Relaxed structures from a DFT study of N,N-dimethylaniline adsorbed on amorphous Si3N4 with 4.3 NH2 and 4.3 NH per nm²

They can include metastable forms and reference structures, such as a clean host or a free molecule. Learned potentials proposed many of the starting structures, and made any amorphous part.

A slab (C8H39N47Si31), relaxed in r2SCAN+rVV10 with the first 39 atoms held:
125
Lattice="10.7284 0 0 0.5929 10.8538 0 0 0 32.5" pbc="T T F"
H 2.188 4.547 6
H 5.754 2.33 6.18
H 10.494 4.26 6.169
H 3.997 7.335 6.398
H 6.981 8.052 6.418
H 3.483 2.948 6.589
H 6.258 10.457 6.727
H 5.228 4.858 6.786
Si 1.007 4.578 6.898
H 1.956 8.568 7.009
H 10.335 1.802 7.178
N 3.734 6.919 7.282
Si 5.192 1.868 7.478
N 3.711 2.662 7.536
N 8.811 6.255 7.483
H 2.967 10.382 7.474
N 5.474 0.144 7.553
H 8.732 0.884 7.606
H 11.187 8.916 7.608
N 0.959 6.191 7.706
Si 7.428 7.49 7.714
N 8.138 0.096 7.828
Si 4.791 5.75 7.882
Si 2.231 7.385 7.867
N 10.335 8.554 8.019
N 1.193 3.546 8.276
Si 10.277 6.88 8.401
N 3.258 10.443 8.433
Si 10.619 2.415 8.501
N 6.178 6.616 8.522
Si 6.696 0.455 8.708
N 6.376 2.136 8.84
Si 2.89 3.427 8.774
Si 9.291 9.658 8.783
Si 8.696 4.95 8.914
N 7.897 8.588 8.904
N 9.094 3.269 8.985
N 3.942 4.813 9.137
N 2.371 7.853 9.543
Si 2.255 0.795 9.613
N 0.535 1.141 9.565
Si 3.473 9.263 9.639
Si 7.495 3.032 9.846
N 9.79 5.976 9.786
N 7.279 4.751 9.904
N 3.079 2.257 9.988
N 4.975 8.641 9.99
Si 6.624 8.932 10.009
Si 6.406 6.203 10.217
N 7.102 10.532 10.343
N 9.65 10.517 10.306
Si 3.924 5.074 10.827
N 3.396 10.563 10.815
Si 10.527 0.262 10.901
Si 2.001 7.065 11.112
N 6.941 7.64 11.146
N 4.997 6.274 11.228
N 2.307 5.331 11.292
Si 10.041 5.753 11.441
N 7.782 2.467 11.468
Si 8.432 10.297 11.491
Si 3.647 2.436 11.615
N 4.642 3.771 11.604
Si 4.781 7.947 11.627
N 0.957 9.671 11.618
N 10.505 4.112 11.784
N 0.41 7.034 11.757
N 3.078 8.011 12.14
N 4.721 1.243 12.225
N 10.465 1.349 12.277
Si 9.432 2.769 12.271
N 8.968 8.818 12.318
Si 4.328 10.7 12.285
Si 1.426 4.229 12.365
Si 10.642 8.547 12.412
Si 6.428 1.744 12.53
H 5.086 3.988 12.494
N 8.76 6.048 12.542
N 2.204 2.686 12.556
Si 7.892 7.497 12.567
N 5.219 9.278 12.699
Si 2.135 9.345 12.846
N 7.257 0.274 12.859
H 6.179 9.571 12.869
H 8.405 5.253 13.062
Si 1.258 1.386 13.255
N 2.906 10.816 13.333
H 7.699 0.128 13.756
N 6.215 2.832 13.829
N 9.065 3.203 13.915
N 0.856 8.766 13.872
N 1.298 4.823 13.999
N 6.995 7.453 14.016
H 0.948 5.772 14.067
H 7.037 3.306 14.182
H 6.137 7.945 14.2
H 9.819 3.759 14.31
H 8.869 2.425 14.538
H 2.16 4.762 14.529
H 5.583 2.548 14.566
H 0.965 8.08 14.604
H 7.276 6.842 14.764
N 0.868 1.667 14.91
H 0.672 2.635 15.137
H 8.857 9.729 15.24
H 6.902 9.755 15.378
H 1.646 1.362 15.485
H 4.497 9.795 15.706
H 10.359 10.522 15.669
C 9.347 10.316 16.015
C 6.472 10.559 15.959
C 5.101 10.577 16.154
N 8.075 0.734 16.251
C 6.7 0.716 16.491
H 9.91 1.54 16.749
C 3.903 0.728 16.901
H 8.571 2.679 16.886
H 9.385 9.701 16.927
H 2.837 0.709 17.094
C 8.872 1.643 17.057
C 6.077 1.733 17.237
C 4.701 1.732 17.433
H 6.661 2.525 17.682
H 4.257 2.523 18.028
H 8.784 1.433 18.133

A slab (C8H39N47Si31), relaxed in r2SCAN+rVV10 with the first 39 atoms held:
125
Lattice="10.7284 0 0 0.5929 10.8538 0 0 0 32.5" pbc="T T F"
H 2.188 4.547 6
H 5.754 2.33 6.18
H 10.494 4.26 6.169
H 3.997 7.335 6.398
H 6.981 8.052 6.418
H 3.483 2.948 6.589
H 6.258 10.457 6.727
H 5.228 4.858 6.786
Si 1.007 4.578 6.898
H 1.956 8.568 7.009
H 10.335 1.802 7.178
N 3.734 6.919 7.282
Si 5.192 1.868 7.478
N 3.711 2.662 7.536
N 8.811 6.255 7.483
H 2.967 10.382 7.474
N 5.474 0.144 7.553
H 8.732 0.884 7.606
H 11.187 8.916 7.608
N 0.959 6.191 7.706
Si 7.428 7.49 7.714
N 8.138 0.096 7.828
Si 4.791 5.75 7.882
Si 2.231 7.385 7.867
N 10.335 8.554 8.019
N 1.193 3.546 8.276
Si 10.277 6.88 8.401
N 3.258 10.443 8.433
Si 10.619 2.415 8.501
N 6.178 6.616 8.522
Si 6.696 0.455 8.708
N 6.376 2.136 8.84
Si 2.89 3.427 8.774
Si 9.291 9.658 8.783
Si 8.696 4.95 8.914
N 7.897 8.588 8.904
N 9.094 3.269 8.985
N 3.942 4.813 9.137
N 2.371 7.853 9.543
Si 2.26 0.794 9.617
N 0.537 1.137 9.562
Si 3.485 9.261 9.627
Si 7.498 3.029 9.839
N 9.8 5.964 9.784
N 7.277 4.743 9.897
N 3.075 2.261 9.998
N 4.979 8.623 9.994
Si 6.636 8.92 10.036
Si 6.422 6.2 10.214
N 7.102 10.531 10.346
N 9.645 10.516 10.318
Si 3.925 5.089 10.826
N 3.426 10.556 10.805
Si 10.527 0.267 10.903
Si 1.967 7.064 11.102
N 7.027 7.594 11.101
N 5.012 6.282 11.249
N 2.301 5.339 11.284
Si 10.034 5.744 11.442
N 7.794 2.461 11.456
Si 8.425 10.332 11.514
Si 3.662 2.449 11.62
N 4.648 3.788 11.593
Si 4.704 7.944 11.612
N 0.959 9.673 11.607
N 10.515 4.111 11.808
N 11.111 7.046 11.76
N 3.036 7.989 12.142
N 4.742 1.264 12.237
N 10.5 1.352 12.278
Si 9.442 2.756 12.282
Si 4.374 10.707 12.263
Si 1.436 4.243 12.373
Si 10.637 8.569 12.423
N 8.96 8.854 12.377
Si 6.457 1.773 12.538
H 5.106 3.99 12.48
N 8.745 6.034 12.529
Si 7.916 7.507 12.54
N 2.236 2.713 12.585
N 5.249 9.275 12.594
Si 2.141 9.364 12.831
N 7.38 0.381 12.891
H 8.491 5.285 13.162
Si 1.299 1.41 13.265
N 2.932 10.824 13.306
H 5.847 9.152 13.403
N 6.189 2.894 13.811
H 7.967 10.742 13.774
N 9.04 3.211 13.914
N 0.863 8.802 13.876
N 1.331 4.864 14.003
N 7 7.604 14.019
H 0.94 5.797 14.056
H 6.29 6.89 14.139
H 7.01 3.337 14.204
H 9.82 3.704 14.335
H 8.786 2.445 14.53
H 5.55 2.556 14.52
H 2.22 4.87 14.491
H 0.983 8.117 14.608
H 7.582 7.605 14.848
N 0.978 1.818 14.903
H 0.879 2.814 15.063
H 0.218 1.32 15.349
H 4.86 10.274 15.338
H 6.744 9.663 15.786
H 9.136 9.201 15.942
H 3.022 0.444 15.998
C 4.009 0.034 16.199
C 7.402 10.434 16.161
C 8.759 10.168 16.258
N 4.949 1.132 16.358
C 6.29 0.841 16.523
H 4.925 3.219 16.626
C 9.055 0.266 16.745
H 3.36 2.411 16.695
H 10.107 0.031 16.847
C 7.198 1.796 17.021
C 4.407 2.325 16.98
C 8.551 1.504 17.127
H 4.569 10.244 17.09
H 6.849 2.769 17.336
H 9.219 2.262 17.525
H 4.482 2.303 18.077

A slab (C8H39N47Si31), relaxed in r2SCAN+rVV10 with the first 39 atoms held:
125
Lattice="10.7284 0 0 0.5929 10.8538 0 0 0 32.5" pbc="T T F"
H 2.188 4.547 6
H 5.754 2.33 6.18
H 10.494 4.26 6.169
H 3.997 7.335 6.398
H 6.981 8.052 6.418
H 3.483 2.948 6.589
H 6.258 10.457 6.727
H 5.228 4.858 6.786
Si 1.007 4.578 6.898
H 1.956 8.568 7.009
H 10.335 1.802 7.178
N 3.734 6.919 7.282
Si 5.192 1.868 7.478
N 3.711 2.662 7.536
N 8.811 6.255 7.483
H 2.967 10.382 7.474
N 5.474 0.144 7.553
H 8.732 0.884 7.606
H 11.187 8.916 7.608
N 0.959 6.191 7.706
Si 7.428 7.49 7.714
N 8.138 0.096 7.828
Si 4.791 5.75 7.882
Si 2.231 7.385 7.867
N 10.335 8.554 8.019
N 1.193 3.546 8.276
Si 10.277 6.88 8.401
N 3.258 10.443 8.433
Si 10.619 2.415 8.501
N 6.178 6.616 8.522
Si 6.696 0.455 8.708
N 6.376 2.136 8.84
Si 2.89 3.427 8.774
Si 9.291 9.658 8.783
Si 8.696 4.95 8.914
N 7.897 8.588 8.904
N 9.094 3.269 8.985
N 3.942 4.813 9.137
N 2.371 7.853 9.543
Si 2.252 0.795 9.613
N 0.531 1.136 9.562
Si 3.475 9.262 9.637
Si 7.495 3.032 9.841
N 9.791 5.976 9.788
N 7.276 4.749 9.896
N 3.063 2.263 10
N 4.976 8.639 9.991
Si 6.626 8.929 10.01
Si 6.409 6.201 10.218
N 7.1 10.532 10.345
N 9.647 10.51 10.306
Si 3.918 5.078 10.826
N 3.397 10.561 10.811
Si 10.519 0.262 10.897
Si 1.999 7.066 11.11
N 6.95 7.637 11.142
N 5 6.272 11.231
N 2.299 5.335 11.28
Si 10.048 5.75 11.444
N 7.783 2.466 11.461
Si 8.43 10.297 11.494
Si 3.632 2.437 11.63
N 4.62 3.775 11.61
Si 4.78 7.946 11.627
N 0.956 9.678 11.624
N 10.521 4.111 11.787
N 0.411 7.039 11.763
N 3.078 8.011 12.14
N 4.723 1.246 12.224
N 10.448 1.351 12.268
Si 9.428 2.785 12.264
N 8.965 8.822 12.328
Si 4.336 10.699 12.274
Si 1.439 4.245 12.39
Si 10.64 8.551 12.417
Si 6.429 1.753 12.52
H 5.08 3.989 12.492
N 8.744 6.032 12.519
N 2.197 2.679 12.597
Si 7.897 7.489 12.567
N 5.226 9.278 12.698
Si 2.141 9.348 12.844
N 7.257 0.281 12.861
H 6.188 9.571 12.852
Si 1.235 1.374 13.244
H 8.527 5.27 13.153
N 2.919 10.821 13.324
H 7.677 0.104 13.763
N 6.22 2.864 13.793
N 9.054 3.257 13.899
N 0.86 8.775 13.878
N 1.379 4.909 13.984
N 7.034 7.478 14.047
H 6.993 3.434 14.1
H 1.384 5.916 14.057
H 6.145 7.935 14.18
H 9.886 3.637 14.347
H 8.667 2.541 14.505
H 5.568 2.64 14.532
H 0.968 8.071 14.594
H 2.007 4.497 14.659
H 7.143 6.68 14.651
N 0.721 1.67 14.86
H 10.512 1.351 15.061
H 8.516 9.416 15.274
H 3.785 0.029 15.505
H 6.625 9.966 15.489
H 1.349 1.294 15.558
C 5.871 0.076 15.951
C 4.584 0.595 15.971
H 10.108 9.579 15.976
C 9.05 9.755 16.161
N 8.26 0.325 16.404
C 6.949 0.795 16.498
C 4.319 1.83 16.556
H 3.315 2.236 16.569
H 8.714 9.142 17.011
C 6.664 2.029 17.112
H 9.383 1.952 17.149
C 5.371 2.531 17.134
H 10.178 0.383 17.194
C 9.225 0.889 17.335
H 7.453 2.608 17.571
H 5.189 3.488 17.612
H 8.915 0.763 18.382

A slab (C8H39N47Si31), relaxed in r2SCAN+rVV10 with the first 39 atoms held:
125
Lattice="10.7284 0 0 0.5929 10.8538 0 0 0 32.5" pbc="T T F"
H 2.188 4.547 6
H 5.754 2.33 6.18
H 10.494 4.26 6.169
H 3.997 7.335 6.398
H 6.981 8.052 6.418
H 3.483 2.948 6.589
H 6.258 10.457 6.727
H 5.228 4.858 6.786
Si 1.007 4.578 6.898
H 1.956 8.568 7.009
H 10.335 1.802 7.178
N 3.734 6.919 7.282
Si 5.192 1.868 7.478
N 3.711 2.662 7.536
N 8.811 6.255 7.483
H 2.967 10.382 7.474
N 5.474 0.144 7.553
H 8.732 0.884 7.606
H 11.187 8.916 7.608
N 0.959 6.191 7.706
Si 7.428 7.49 7.714
N 8.138 0.096 7.828
Si 4.791 5.75 7.882
Si 2.231 7.385 7.867
N 10.335 8.554 8.019
N 1.193 3.546 8.276
Si 10.277 6.88 8.401
N 3.258 10.443 8.433
Si 10.619 2.415 8.501
N 6.178 6.616 8.522
Si 6.696 0.455 8.708
N 6.376 2.136 8.84
Si 2.89 3.427 8.774
Si 9.291 9.658 8.783
Si 8.696 4.95 8.914
N 7.897 8.588 8.904
N 9.094 3.269 8.985
N 3.942 4.813 9.137
N 2.371 7.853 9.543
Si 2.257 0.795 9.614
N 0.535 1.134 9.56
Si 3.487 9.26 9.629
Si 7.497 3.03 9.836
N 9.806 5.958 9.785
N 7.272 4.739 9.885
N 3.07 2.262 9.999
N 4.981 8.629 10.005
Si 6.643 8.913 10.042
Si 6.428 6.199 10.215
N 7.099 10.53 10.346
N 9.639 10.514 10.321
Si 3.918 5.102 10.822
N 3.42 10.559 10.807
Si 10.52 0.264 10.897
Si 1.959 7.07 11.106
N 7.051 7.582 11.088
N 5.015 6.285 11.247
N 2.292 5.349 11.274
Si 10.035 5.739 11.447
N 7.791 2.462 11.456
Si 8.417 10.336 11.519
Si 3.651 2.452 11.621
N 4.629 3.795 11.594
Si 4.707 7.944 11.618
N 0.958 9.678 11.614
N 10.531 4.111 11.831
N 11.104 7.053 11.769
N 3.036 7.993 12.145
N 4.74 1.274 12.239
N 10.483 1.354 12.267
Si 9.435 2.772 12.272
Si 4.381 10.707 12.252
Si 1.466 4.262 12.398
Si 10.627 8.576 12.433
N 8.946 8.862 12.391
Si 6.45 1.779 12.538
H 5.091 4.024 12.468
N 8.708 6.001 12.492
Si 7.913 7.495 12.549
N 2.225 2.697 12.59
N 5.277 9.283 12.577
Si 2.143 9.367 12.833
N 7.385 0.398 12.904
Si 1.27 1.395 13.224
H 8.619 5.337 13.252
N 2.947 10.829 13.314
H 5.643 9.115 13.506
H 7.829 10.693 13.733
N 6.199 2.89 13.818
N 9.01 3.178 13.915
N 0.863 8.814 13.881
N 1.584 4.969 13.971
N 7.027 7.556 14.021
H 1.179 5.889 14.08
H 6.942 3.472 14.173
H 8.583 2.4 14.408
H 5.387 2.819 14.407
H 9.859 3.404 14.426
H 6.548 6.732 14.352
H 0.969 8.136 14.621
H 1.309 4.363 14.733
N 0.785 1.804 14.84
H 3.809 7.318 14.811
H 7.37 8.101 14.8
H 10.724 1.255 15.161
H 4.485 0.766 15.261
H 1.537 1.666 15.506
H 3.888 9.542 15.522
C 5.564 10.815 15.804
H 3.355 6.043 15.935
C 3.646 7.088 15.872
C 4.878 9.621 15.951
H 6.788 1.061 16.178
H 2.806 7.697 16.227
C 6.257 0.126 16.313
C 5.473 8.526 16.609
H 6.449 5.931 16.733
N 4.834 7.312 16.672
C 7.427 9.92 17.003
H 4.858 5.313 17.215
C 6.758 8.713 17.161
C 5.513 6.179 17.256
H 8.421 10.024 17.423
H 7.248 7.908 17.691
H 5.761 6.362 18.306

A slab (C8H39N47Si31), relaxed in r2SCAN+rVV10 with the first 39 atoms held:
125
Lattice="10.7284 0 0 0.5929 10.8538 0 0 0 32.5" pbc="T T F"
H 2.188 4.547 6
H 5.754 2.33 6.18
H 10.494 4.26 6.169
H 3.997 7.335 6.398
H 6.981 8.052 6.418
H 3.483 2.948 6.589
H 6.258 10.457 6.727
H 5.228 4.858 6.786
Si 1.007 4.578 6.898
H 1.956 8.568 7.009
H 10.335 1.802 7.178
N 3.734 6.919 7.282
Si 5.192 1.868 7.478
N 3.711 2.662 7.536
N 8.811 6.255 7.483
H 2.967 10.382 7.474
N 5.474 0.144 7.553
H 8.732 0.884 7.606
H 11.187 8.916 7.608
N 0.959 6.191 7.706
Si 7.428 7.49 7.714
N 8.138 0.096 7.828
Si 4.791 5.75 7.882
Si 2.231 7.385 7.867
N 10.335 8.554 8.019
N 1.193 3.546 8.276
Si 10.277 6.88 8.401
N 3.258 10.443 8.433
Si 10.619 2.415 8.501
N 6.178 6.616 8.522
Si 6.696 0.455 8.708
N 6.376 2.136 8.84
Si 2.89 3.427 8.774
Si 9.291 9.658 8.783
Si 8.696 4.95 8.914
N 7.897 8.588 8.904
N 9.094 3.269 8.985
N 3.942 4.813 9.137
N 2.371 7.853 9.543
Si 2.259 0.794 9.616
N 0.536 1.133 9.557
Si 3.485 9.261 9.629
Si 7.498 3.029 9.835
N 9.801 5.962 9.787
N 7.275 4.741 9.894
N 3.071 2.26 9.998
N 4.98 8.628 10
Si 6.639 8.918 10.038
Si 6.422 6.198 10.215
N 7.101 10.53 10.343
N 9.643 10.513 10.318
Si 3.915 5.095 10.826
N 3.422 10.557 10.809
Si 10.522 0.267 10.895
Si 1.964 7.065 11.101
N 7.035 7.59 11.1
N 5.011 6.283 11.245
N 2.287 5.343 11.269
Si 10.041 5.743 11.449
N 7.796 2.46 11.45
Si 8.421 10.343 11.513
Si 3.647 2.447 11.624
N 4.621 3.792 11.6
Si 4.702 7.943 11.612
N 0.961 9.686 11.62
N 10.525 4.112 11.821
N 11.109 7.056 11.758
N 3.036 7.992 12.137
N 4.741 1.269 12.234
N 10.477 1.355 12.262
Si 9.435 2.772 12.269
Si 4.383 10.707 12.259
Si 1.461 4.253 12.396
Si 10.637 8.574 12.425
N 8.957 8.867 12.389
Si 6.448 1.791 12.532
H 5.082 3.998 12.485
N 8.745 6.036 12.53
Si 7.916 7.51 12.543
N 2.213 2.685 12.585
N 5.264 9.275 12.59
Si 2.149 9.361 12.834
N 7.381 0.403 12.895
Si 1.262 1.382 13.226
H 8.541 5.305 13.202
N 2.949 10.824 13.319
H 5.775 9.135 13.454
H 7.789 10.687 13.707
N 6.193 2.938 13.773
N 9.025 3.192 13.911
N 0.872 8.792 13.879
N 1.574 4.941 13.97
N 7.013 7.615 14.035
H 6.984 3.446 14.141
H 1.146 5.839 14.138
H 6.281 6.922 14.151
H 9.857 3.509 14.399
H 8.632 2.426 14.452
H 5.506 2.717 14.48
H 1.011 8.072 14.575
H 1.441 4.309 14.748
N 0.752 1.731 14.846
H 7.612 7.559 14.852
H 10.566 1.353 15.064
H 9.017 9.778 15.18
H 1.408 1.386 15.537
H 4.636 10.714 15.521
H 6.947 9.954 15.625
C 6.113 0.08 16.017
C 4.791 0.503 15.975
H 10.456 9.907 16.145
C 9.375 10.016 16.183
N 8.455 0.531 16.537
C 4.418 1.738 16.495
H 3.39 2.074 16.453
C 7.118 0.904 16.559
H 8.958 9.286 16.894
C 6.722 2.137 17.113
C 5.396 2.539 17.076
H 9.476 2.229 17.262
H 10.326 0.699 17.42
C 9.348 1.169 17.49
H 5.127 3.5 17.499
H 7.453 2.793 17.564
H 8.989 1.079 18.524

A slab (C8H39N47Si31), relaxed in r2SCAN+rVV10 with the first 39 atoms held:
125
Lattice="10.7284 0 0 0.5929 10.8538 0 0 0 32.5" pbc="T T F"
H 2.188 4.547 6
H 5.754 2.33 6.18
H 10.494 4.26 6.169
H 3.997 7.335 6.398
H 6.981 8.052 6.418
H 3.483 2.948 6.589
H 6.258 10.457 6.727
H 5.228 4.858 6.786
Si 1.007 4.578 6.898
H 1.956 8.568 7.009
H 10.335 1.802 7.178
N 3.734 6.919 7.282
Si 5.192 1.868 7.478
N 3.711 2.662 7.536
N 8.811 6.255 7.483
H 2.967 10.382 7.474
N 5.474 0.144 7.553
H 8.732 0.884 7.606
H 11.187 8.916 7.608
N 0.959 6.191 7.706
Si 7.428 7.49 7.714
N 8.138 0.096 7.828
Si 4.791 5.75 7.882
Si 2.231 7.385 7.867
N 10.335 8.554 8.019
N 1.193 3.546 8.276
Si 10.277 6.88 8.401
N 3.258 10.443 8.433
Si 10.619 2.415 8.501
N 6.178 6.616 8.522
Si 6.696 0.455 8.708
N 6.376 2.136 8.84
Si 2.89 3.427 8.774
Si 9.291 9.658 8.783
Si 8.696 4.95 8.914
N 7.897 8.588 8.904
N 9.094 3.269 8.985
N 3.942 4.813 9.137
N 2.371 7.853 9.543
Si 2.257 0.794 9.616
N 0.534 1.13 9.557
Si 3.485 9.261 9.628
Si 7.499 3.03 9.832
N 9.803 5.962 9.786
N 7.275 4.742 9.892
N 3.07 2.26 9.998
N 4.98 8.628 9.999
Si 6.639 8.918 10.038
Si 6.421 6.198 10.213
N 7.101 10.531 10.347
N 9.643 10.503 10.321
Si 3.915 5.095 10.826
N 3.422 10.558 10.809
Si 10.52 0.262 10.895
Si 1.964 7.068 11.103
N 7.035 7.588 11.095
N 5.011 6.282 11.246
N 2.29 5.345 11.274
N 7.797 2.462 11.444
Si 10.046 5.743 11.447
Si 8.421 10.332 11.52
Si 3.646 2.445 11.626
N 4.618 3.79 11.598
Si 4.702 7.943 11.612
N 0.961 9.684 11.628
N 10.531 4.111 11.814
N 11.111 7.057 11.761
N 3.037 7.993 12.141
N 4.742 1.27 12.244
N 10.476 1.356 12.257
Si 9.439 2.772 12.261
Si 4.384 10.704 12.258
Si 1.464 4.251 12.394
Si 10.634 8.573 12.436
N 8.952 8.856 12.393
Si 6.457 1.785 12.526
H 5.09 3.995 12.477
N 8.752 6.032 12.528
Si 7.911 7.499 12.541
N 2.212 2.681 12.587
N 5.267 9.274 12.587
Si 2.148 9.36 12.844
N 7.381 0.396 12.892
Si 1.258 1.377 13.229
H 8.532 5.291 13.183
N 2.954 10.823 13.323
H 5.789 9.14 13.446
N 6.216 2.957 13.752
H 7.923 10.738 13.761
N 9.035 3.21 13.899
N 0.868 8.797 13.887
N 1.576 4.931 13.975
N 6.972 7.557 14.012
H 7.027 3.464 14.082
H 1.163 5.838 14.136
H 6.206 6.891 14.05
H 9.854 3.565 14.381
H 8.642 2.471 14.473
H 5.564 2.748 14.495
H 0.989 8.103 14.61
H 1.392 4.295 14.741
H 7.538 7.404 14.838
N 0.747 1.703 14.852
H 10.53 1.393 15.038
H 3.945 1.194 15.268
H 1.348 1.255 15.532
H 8.117 9.331 15.866
H 6.024 10.567 15.923
C 6.34 0.206 16.246
H 3.122 2.409 16.24
C 8.126 10.355 16.22
C 3.902 1.652 16.263
C 8.732 0.086 16.616
N 5.153 2.29 16.614
H 5.888 4.258 16.574
H 10.251 10.38 16.569
C 6.312 1.552 16.665
H 4.166 4.088 16.901
H 3.619 0.869 16.98
C 8.705 1.402 17.065
C 7.523 2.128 17.096
C 5.142 3.651 17.098
H 9.619 1.882 17.396
H 7.546 3.149 17.45
H 5.347 3.718 18.174

A slab (H28N46Si31), relaxed in r2SCAN+rVV10 with the first 39 atoms held:
105
Lattice="10.7284 0 0 0.5929 10.8538 0 0 0 32.5" pbc="T T F"
H 2.188 4.547 6
H 5.754 2.33 6.18
H 10.494 4.26 6.169
H 3.997 7.335 6.398
H 6.981 8.052 6.418
H 3.483 2.948 6.589
H 6.258 10.457 6.727
H 5.228 4.858 6.786
Si 1.007 4.578 6.898
H 1.956 8.568 7.009
H 10.335 1.802 7.178
N 3.734 6.919 7.282
Si 5.192 1.868 7.478
N 3.711 2.662 7.536
N 8.811 6.255 7.483
H 2.967 10.382 7.474
N 5.474 0.144 7.553
H 8.732 0.884 7.606
H 11.187 8.916 7.608
N 0.959 6.191 7.706
Si 7.428 7.49 7.714
N 8.138 0.096 7.828
Si 4.791 5.75 7.882
Si 2.231 7.385 7.867
N 10.335 8.554 8.019
N 1.193 3.546 8.276
Si 10.277 6.88 8.401
N 3.258 10.443 8.433
Si 10.619 2.415 8.501
N 6.178 6.616 8.522
Si 6.696 0.455 8.708
N 6.376 2.136 8.84
Si 2.89 3.427 8.774
Si 9.291 9.658 8.783
Si 8.696 4.95 8.914
N 7.897 8.588 8.904
N 9.094 3.269 8.985
N 3.942 4.813 9.137
N 2.371 7.853 9.543
Si 2.257 0.797 9.612
N 0.537 1.14 9.56
Si 3.472 9.264 9.641
Si 7.495 3.03 9.846
N 9.789 5.978 9.785
N 7.279 4.75 9.906
N 3.077 2.261 9.995
N 4.974 8.642 9.99
Si 6.623 8.932 10.008
Si 6.404 6.203 10.217
N 7.104 10.533 10.342
N 9.654 10.518 10.303
Si 3.922 5.075 10.826
N 3.396 10.567 10.814
Si 10.532 0.261 10.899
Si 2.002 7.067 11.113
N 6.935 7.641 11.148
N 4.995 6.274 11.226
N 2.307 5.332 11.292
Si 10.042 5.754 11.439
N 7.783 2.456 11.467
Si 8.437 10.294 11.485
Si 3.644 2.438 11.624
N 4.641 3.773 11.607
Si 4.783 7.948 11.629
N 0.96 9.67 11.616
N 10.507 4.113 11.775
N 0.411 7.035 11.756
N 3.079 8.013 12.142
N 4.72 1.247 12.239
N 10.472 1.351 12.268
Si 9.439 2.767 12.265
N 8.97 8.815 12.307
Si 4.325 10.701 12.285
Si 1.424 4.233 12.365
Si 10.643 8.549 12.41
Si 6.436 1.736 12.534
H 5.097 4.005 12.485
N 8.76 6.048 12.537
N 2.203 2.69 12.571
Si 7.892 7.499 12.564
N 5.222 9.285 12.694
H 6.185 9.577 12.837
N 7.269 0.267 12.861
Si 2.133 9.345 12.851
H 8.393 5.259 13.055
Si 1.255 1.387 13.269
N 2.906 10.817 13.337
H 7.64 0.02 13.766
N 6.244 2.809 13.844
N 9.082 3.213 13.911
N 0.849 8.773 13.871
N 1.293 4.834 13.996
N 6.976 7.422 14.002
H 0.947 5.786 14.057
H 7.049 3.31 14.198
H 6.222 8.049 14.233
H 9.827 3.803 14.271
H 8.983 2.43 14.547
H 5.518 2.641 14.521
H 2.153 4.775 14.527
H 0.948 8.105 14.62
H 7.421 7.04 14.822
N 0.82 1.657 14.907
H 0.705 2.615 15.206
H 1.411 1.158 15.557
